Relaxed structures from a DFT study of one Sn atom on free-standing monolayer 1H-WS2 with one W vacancy

They can include metastable forms and reference structures, such as a clean host or a free molecule. Learned potentials proposed many of the starting structures, and made any amorphous part.

A slab (S54SnW26), relaxed in r2SCAN+rVV10:
81
Lattice="14.2655 8.2362 0 -14.2655 8.2362 0 0 0 17" pbc="T T F"
S -7.912 4.569 6.204
S -4.74 4.558 6.21
S -1.582 4.572 6.241
S 1.579 4.572 6.241
S 4.737 4.557 6.21
S 7.909 4.569 6.204
S -9.492 7.314 6.239
S -6.328 7.309 6.19
S -3.159 7.328 6.191
S -0.001 7.327 6.204
S 3.157 7.328 6.191
S 6.326 7.309 6.19
S 9.489 7.314 6.238
S -7.944 10.062 6.209
S -4.767 10.065 6.191
S -1.574 10.092 6.204
S 1.572 10.092 6.204
S 4.765 10.065 6.191
S 7.942 10.062 6.209
S -3.197 12.804 6.233
S 3.195 12.804 6.234
S -11.139 10.039 6.285
S 11.136 10.039 6.285
S -0.001 12.899 6.278
S -0.001 1.795 6.433
S -12.684 7.338 6.471
S 12.68 7.338 6.467
W -9.472 5.472 7.795
W -6.324 5.484 7.764
W -3.176 5.514 7.772
W -0.001 5.517 7.793
W 3.174 5.514 7.772
W 6.322 5.484 7.764
W 9.47 5.472 7.794
W -7.887 8.23 7.772
W -4.75 8.233 7.751
W 4.748 8.233 7.751
W 7.885 8.23 7.772
W -1.583 8.254 7.761
W 1.58 8.254 7.761
W -9.515 10.976 7.795
W -6.354 10.974 7.763
W -3.187 10.958 7.769
W -0.001 11.007 7.784
W 3.184 10.957 7.769
W 6.351 10.974 7.763
W 9.513 10.976 7.795
W -1.671 13.715 7.835
W 1.669 13.714 7.836
W -1.593 2.793 7.853
W 1.591 2.793 7.853
W -11.015 8.215 7.864
W 11.013 8.215 7.863
S -7.889 4.555 9.34
S -4.753 4.586 9.34
S 4.751 4.585 9.34
S 7.887 4.555 9.339
S -6.307 7.312 9.328
S -3.169 7.346 9.325
S 3.167 7.346 9.326
S 6.305 7.312 9.328
S -0.001 7.356 9.335
S -4.772 10.047 9.325
S 4.77 10.047 9.325
S -7.913 10.06 9.34
S -1.586 10.071 9.335
S 1.584 10.071 9.335
S 7.911 10.06 9.34
S -3.189 1.844 9.392
S 3.186 1.844 9.392
S -1.612 4.66 9.366
S 1.609 4.66 9.366
S -9.394 7.295 9.373
S 9.392 7.295 9.373
S -3.246 12.737 9.362
S 3.244 12.736 9.363
S -0.001 12.84 9.361
S -0.001 2.151 9.571
S -12.357 7.149 9.579
S 12.356 7.15 9.576
Sn -0.001 16.45 10.81

A slab (S54SnW26), relaxed in r2SCAN+rVV10:
81
Lattice="14.2655 8.2362 0 -14.2655 8.2362 0 0 0 17" pbc="T T F"
S -7.904 4.571 6.2
S -4.732 4.564 6.217
S 4.729 4.564 6.217
S 7.902 4.571 6.199
S -9.499 7.323 6.237
S -6.329 7.31 6.191
S -3.155 7.323 6.199
S -0.001 7.316 6.219
S 3.153 7.323 6.199
S 6.327 7.31 6.191
S 9.496 7.323 6.236
S -7.952 10.069 6.211
S -4.771 10.059 6.189
S -1.574 10.086 6.201
S 1.572 10.086 6.202
S 4.769 10.059 6.189
S 7.95 10.069 6.211
S -3.219 12.788 6.212
S 3.217 12.788 6.212
S -3.122 1.813 6.297
S 3.12 1.813 6.297
S -1.574 4.554 6.275
S 1.572 4.553 6.275
S -0.001 12.901 6.256
S -1.616 15.535 6.401
S 1.612 15.536 6.405
S -0.001 1.684 6.593
W -4.749 2.75 7.804
W 4.747 2.75 7.804
W -9.471 5.472 7.784
W -6.323 5.486 7.766
W -3.176 5.516 7.788
W -0.001 5.516 7.821
W 3.174 5.516 7.788
W 6.321 5.486 7.765
W 9.469 5.472 7.784
W -7.891 8.232 7.769
W -4.752 8.234 7.754
W 4.749 8.234 7.754
W 7.889 8.232 7.769
W -1.582 8.255 7.768
W 1.58 8.255 7.768
W -6.354 10.976 7.761
W -3.188 10.956 7.762
W -0.001 11.014 7.772
W 3.186 10.957 7.763
W 6.352 10.976 7.761
W -1.699 13.719 7.795
W 1.697 13.719 7.796
W -1.593 2.78 7.902
W 1.591 2.78 7.902
W -11.02 8.238 7.862
W 11.017 8.238 7.86
S -7.892 4.558 9.336
S 7.891 4.558 9.336
S -6.313 7.315 9.329
S 6.311 7.315 9.328
S -3.172 7.354 9.334
S -0.001 7.366 9.349
S 3.169 7.354 9.334
S -7.91 10.063 9.339
S -4.772 10.05 9.322
S -1.582 10.084 9.33
S 1.58 10.084 9.331
S 4.77 10.05 9.322
S 7.909 10.063 9.339
S -3.247 12.741 9.349
S 3.245 12.74 9.35
S -0.001 12.877 9.32
S -4.758 4.593 9.351
S 4.756 4.593 9.351
S -1.618 4.668 9.395
S 1.616 4.668 9.395
S -9.402 7.297 9.363
S 9.4 7.297 9.362
S -11.055 10.073 9.415
S 11.053 10.073 9.415
S -12.368 7.152 9.543
S 12.366 7.152 9.541
S -0.001 2.174 9.654
Sn -0.002 16.432 10.811

A slab (S54SnW26), relaxed in r2SCAN+rVV10:
81
Lattice="14.2655 8.2362 0 -14.2655 8.2362 0 0 0 17" pbc="T T F"
S 3.195 1.845 6.936
S -0.01 1.975 6.918
S -7.905 4.566 6.937
S -4.751 4.575 6.934
S -1.595 4.644 6.917
S 1.597 4.621 6.926
S 4.749 4.584 6.936
S 7.897 4.56 6.935
S 12.546 7.244 6.935
S -9.465 7.309 6.926
S -6.329 7.312 6.931
S -3.173 7.335 6.934
S 0.001 7.345 6.937
S 3.168 7.337 6.931
S 6.321 7.317 6.933
S 9.439 7.293 6.916
S -7.922 10.058 6.936
S -4.769 10.052 6.933
S -1.588 10.068 6.934
S 1.586 10.071 6.934
S 4.765 10.058 6.934
S 7.925 10.064 6.934
S -3.231 12.764 6.916
S 3.225 12.77 6.917
S 1.706 15.476 6.918
S 11.102 10.06 6.957
S -0.003 12.822 6.957
Sn 0.054 0.031 8.501
W -4.76 2.747 8.5
W 1.651 2.816 8.5
W 4.765 2.752 8.5
W -1.61 2.864 8.5
W -9.486 5.476 8.5
W -6.327 5.489 8.5
W -3.174 5.512 8.5
W -0.001 5.52 8.5
W 3.167 5.519 8.5
W 6.326 5.49 8.5
W 9.475 5.471 8.5
W -7.903 8.22 8.5
W -4.759 8.232 8.5
W -1.589 8.248 8.5
W 1.589 8.25 8.5
W 4.749 8.236 8.5
W 7.898 8.228 8.5
W 10.969 8.197 8.5
W -11.002 8.259 8.501
W -6.348 10.97 8.5
W -3.191 10.963 8.5
W -0.002 10.978 8.5
W 3.186 10.969 8.5
W 6.348 10.973 8.5
W -1.683 13.638 8.5
W 1.676 13.647 8.501
S 11.102 10.06 10.043
S -0.003 12.822 10.043
S 3.195 1.845 10.065
S -0.01 1.976 10.083
S -7.905 4.566 10.064
S -4.751 4.574 10.067
S -1.595 4.644 10.083
S 1.597 4.621 10.074
S 4.749 4.584 10.065
S 7.897 4.56 10.065
S 12.546 7.244 10.065
S -9.465 7.309 10.074
S -6.328 7.312 10.07
S -3.173 7.335 10.067
S 0.001 7.345 10.064
S 3.168 7.337 10.07
S 6.321 7.317 10.067
S 9.439 7.293 10.084
S -7.922 10.058 10.065
S -4.769 10.052 10.067
S -1.588 10.068 10.067
S 1.586 10.071 10.067
S 4.765 10.058 10.067
S 7.925 10.063 10.067
S -3.231 12.765 10.084
S 3.225 12.77 10.084
S 1.706 15.476 10.084
